Relaxed surfaces of PdAgAl2O4 (R-3m)

Miller indices refer to the conventional cell with roughly a = 2.9 Å, c = 36.1 Å. A slab's termination, or an adsorbate's site, needn't be the most stable one. Unless it was free, the lattice is the bulk crystal's, which may come from another functional.

A (10-14) slab (5 Ag, 10 Al, 20 O and 5 Pd atoms), relaxed in r2SCAN:
40
Lattice="2.8544 0 0 0 12.5484 0 0 0 25.0501" pbc="T T F"
O 0 0.598 7.253
O 0 6.979 7.276
Ag 0 4.898 7.619
Al 1.427 1.542 7.841
Pd 0 11.21 7.84
Al 1.427 7.925 7.887
O 0 2.836 8.179
O 0 9.197 8.273
O 1.427 1.272 9.656
O 1.427 7.631 9.707
Al 0 2.43 10.116
Ag 1.427 5.572 10.104
Al 0 8.796 10.17
Pd 1.427 11.869 10.19
O 1.427 3.552 10.632
O 1.427 9.925 10.698
O 0 1.95 11.97
O 0 8.325 12.029
Pd 0 0 12.525
Al 1.427 3.087 12.498
Ag 0 6.274 12.525
Al 1.427 9.462 12.553
O 0 4.223 13.021
O 0 10.598 13.08
O 1.427 2.624 14.352
O 1.427 8.996 14.418
Pd 1.427 0.679 14.86
Al 0 3.753 14.88
Ag 1.427 6.976 14.946
Al 0 10.118 14.934
O 1.427 4.917 15.343
O 1.427 11.276 15.394
O 0 3.352 16.777
O 0 9.712 16.871
Pd 0 1.339 17.21
Al 1.427 4.623 17.163
Al 1.427 11.006 17.209
Ag 0 7.65 17.431
O 0 5.569 17.774
O 0 11.95 17.797

A (10-17) slab (10 Ag, 20 Al, 40 O and 10 Pd atoms), relaxed in r2SCAN:
80
Lattice="2.8544 0 0 0 26.823 0 0 0 25.5585" pbc="T T F"
Ag 0 16.334 7.097
O 0 11.966 7.49
O 1.427 25.462 7.521
Al 1.427 13.006 7.915
Al 0 26.582 7.939
O 0 14.309 8.017
O 1.427 0.971 8.107
Pd 0 10.195 8.432
Pd 1.427 23.7 8.41
O 1.427 19.44 8.521
O 0 5.985 8.561
Al 1.427 6.989 9.033
Al 0 20.472 8.996
Ag 0 3.979 9.222
O 0 8.318 9.219
O 1.427 21.771 9.17
Ag 1.427 17.477 9.276
O 1.427 13.084 9.752
O 0 26.516 9.803
Al 1.427 0.956 9.959
Al 0 14.33 9.955
O 1.427 15.55 10.245
O 0 2.152 10.316
Pd 1.427 11.263 10.623
Pd 0 24.707 10.614
O 0 20.437 10.832
O 1.427 7.008 10.882
Al 0 8.231 11.143
Al 1.427 21.674 11.113
O 0 22.868 11.426
O 1.427 9.443 11.472
Ag 1.427 5.03 11.611
Ag 0 18.509 11.665
O 1.427 0.765 11.912
O 0 14.175 11.866
Al 0 1.971 12.205
Al 1.427 15.393 12.175
O 0 16.593 12.502
O 1.427 3.173 12.56
Pd 0 12.348 12.779
Pd 1.427 25.76 12.779
O 1.427 21.524 12.999
O 0 8.104 13.056
Al 1.427 9.304 13.383
Al 0 22.725 13.354
O 1.427 23.932 13.647
O 0 10.522 13.693
Ag 0 6.187 13.893
Ag 1.427 19.666 13.948
O 0 1.828 14.132
O 1.427 15.254 14.087
Al 1.427 3.023 14.445
Al 0 16.465 14.415
O 0 4.26 14.726
O 1.427 17.689 14.676
Pd 1.427 13.434 14.935
Pd 0 26.813 14.944
O 0 22.545 15.242
O 1.427 9.147 15.314
Al 0 10.367 15.604
Al 1.427 23.74 15.599
O 1.427 11.613 15.806
O 0 25.004 15.755
Ag 1.427 7.22 16.283
O 0 16.379 16.339
Ag 0 20.718 16.337
O 1.427 2.925 16.389
Al 1.427 17.707 16.526
Al 0 4.225 16.563
O 1.427 5.257 17.038
O 0 18.712 16.997
Pd 1.427 0.997 17.148
Pd 0 14.501 17.126
O 0 10.388 17.542
O 1.427 23.726 17.451
Al 1.427 11.69 17.644
Al 0 24.938 17.62
O 1.427 26.058 18.037
O 0 12.731 18.068
Ag 0 8.362 18.461
